Relaxed crystal structures

LaRu2In2B (P4/mmm), relaxed in r2SCAN:
{"group": "P4/mmm", "cell": {"a": 4.307, "c": 6.056}, "sites": [["La", "1a", 0, 0, 0], ["Ru", "2e", 0, 0.5, 0.5], ["In", "2h", 0.5, 0.5, 0.2343], ["B", "1b", 0, 0, 0.5]]}

AcRu2In2B (P4/mmm), relaxed in r2SCAN:
{"group": "P4/mmm", "cell": {"a": 4.346, "c": 6.167}, "sites": [["Ac", "1a", 0, 0, 0], ["Ru", "2e", 0, 0.5, 0.5], ["In", "2h", 0.5, 0.5, 0.24], ["B", "1b", 0, 0, 0.5]]}

AcRu2Ga2B (P4/mmm), relaxed in r2SCAN:
{"group": "P4/mmm", "cell": {"a": 4.228, "c": 5.795}, "sites": [["Ac", "1a", 0, 0, 0], ["Ru", "2e", 0, 0.5, 0.5], ["Ga", "2h", 0.5, 0.5, 0.2463], ["B", "1b", 0, 0, 0.5]]}

AcRu2In2B (P4/mmm), relaxed in PBEsol:
{"group": "P4/mmm", "cell": {"a": 4.31, "c": 6.101}, "sites": [["Ac", "1a", 0, 0, 0], ["Ru", "2e", 0, 0.5, 0.5], ["In", "2h", 0.5, 0.5, 0.2373], ["B", "1b", 0, 0, 0.5]]}

CeRu2Ga2B (P4/mmm), relaxed in r2SCAN:
{"group": "P4/mmm", "cell": {"a": 4.182, "c": 5.556}, "sites": [["Ce", "1a", 0, 0, 0], ["Ru", "2e", 0, 0.5, 0.5], ["Ga", "2h", 0.5, 0.5, 0.234], ["B", "1b", 0, 0, 0.5]]}

AcRu2In2B (Cmcm), relaxed in r2SCAN:
{"group": "Cmcm", "cell": {"a": 9.7, "b": 8.108, "c": 5.958}, "sites": [["Ac", "4c", 0, 0.1742, 0.25], ["Ru", "8e", 0.3501, 0, 0], ["In", "8g", 0.1717, 0.7996, 0.25], ["B", "4c", 0, 0.531, 0.25]]}

AcRu2In2B (P3), relaxed in r2SCAN:
{"group": "P3", "cell": {"a": 4.827, "c": 19.495}, "sites": [["B", "3d", 0.6624, -0.0013, 0], ["Ru", "3d", 0.3296, -0.0002, 0.0734], ["Ru", "3d", 0.3448, 0.0002, 0.9264], ["In", "1b", "1/3", "2/3", 0.191], ["In", "1c", "2/3", "1/3", 0.1906], ["Ac", "1a", 0, 0, 0.3023], ["In", "1b", "1/3", "2/3", 0.4392], ["In", "1c", "2/3", "1/3", 0.4149], ["Ac", "1a", 0, 0, 0.5492], ["In", "1b", "1/3", "2/3", 0.6555], ["In", "1c", "2/3", "1/3", 0.6823], ["Ac", "1a", 0, 0, 0.7999]]}
